Relaxed point defects in TeHgK2 (Fm-3m)

Each is one defect in a periodic cell, named by the atoms that it adds and removes. Nearby atoms may have rearranged, and its site needn't be the most stable one. Unless it was free, the lattice is the bulk crystal's, which may come from another functional.

One Te vacancy (Hg16K32Te15), relaxed in r2SCAN+rVV10:
63
Lattice="-8.1953 8.1953 -8.1953 8.1953 8.1953 -8.1953 8.1953 -8.1953 -8.1953" pbc="T T T"
K 6.154 6.154 -18.438
Te 4.101 4.101 -16.391
Hg 8.195 4.098 -16.391
Hg 4.098 8.195 -16.391
K 6.148 2.041 -14.35
K 10.243 2.041 -14.35
K 2.079 2.079 -14.312
K 2.041 6.148 -14.35
K 6.154 6.154 -14.343
K 2.041 10.243 -14.35
Hg 0 0 -12.386
Te 4.101 0 -12.29
Hg 8.195 0 -12.293
Te 12.29 0 -12.29
Te 0 4.101 -12.29
Hg 4.098 4.098 -12.293
Te 8.195 4.095 -12.296
Hg 0 8.195 -12.293
Te 4.095 8.195 -12.296
Te 0 12.29 -12.29
K 6.117 6.117 -10.274
K 2.041 -2.041 -10.243
K 6.154 -2.047 -10.236
K 10.236 -2.047 -10.236
K -2.041 2.041 -10.243
K 2.041 2.041 -10.243
K 6.154 2.047 -10.236
K 10.236 2.047 -10.236
K -2.047 6.154 -10.236
K 2.047 6.154 -10.236
K -2.047 10.236 -10.236
K 2.047 10.236 -10.236
Hg 8.195 -4.191 -8.195
Te 4.095 -4.095 -8.195
Te 0 0 -8.195
Hg 4.098 0 -8.195
Te 8.195 0 -8.195
Te -4.095 4.095 -8.195
Hg 0 4.098 -8.195
Te 4.095 4.095 -8.195
Hg 8.195 4.191 -8.195
Hg -4.191 8.195 -8.195
Te 0 8.195 -8.195
Hg 4.191 8.195 -8.195
K 6.154 -2.047 -6.154
K 6.154 2.047 -6.154
K -2.047 6.154 -6.154
K 2.047 6.154 -6.154
K 6.117 -6.117 -6.117
K 2.041 -2.041 -6.148
K -2.041 2.041 -6.148
K 2.041 2.041 -6.148
K -6.117 6.117 -6.117
K 6.117 6.117 -6.117
Hg 4.098 -4.098 -4.098
Te 4.101 0 -4.101
Hg -4.098 4.098 -4.098
Te 0 4.101 -4.101
Hg 4.098 4.098 -4.098
Hg 0 0 -4.005
K 2.079 -2.079 -2.079
K -2.079 2.079 -2.079
K 2.079 2.079 -2.079
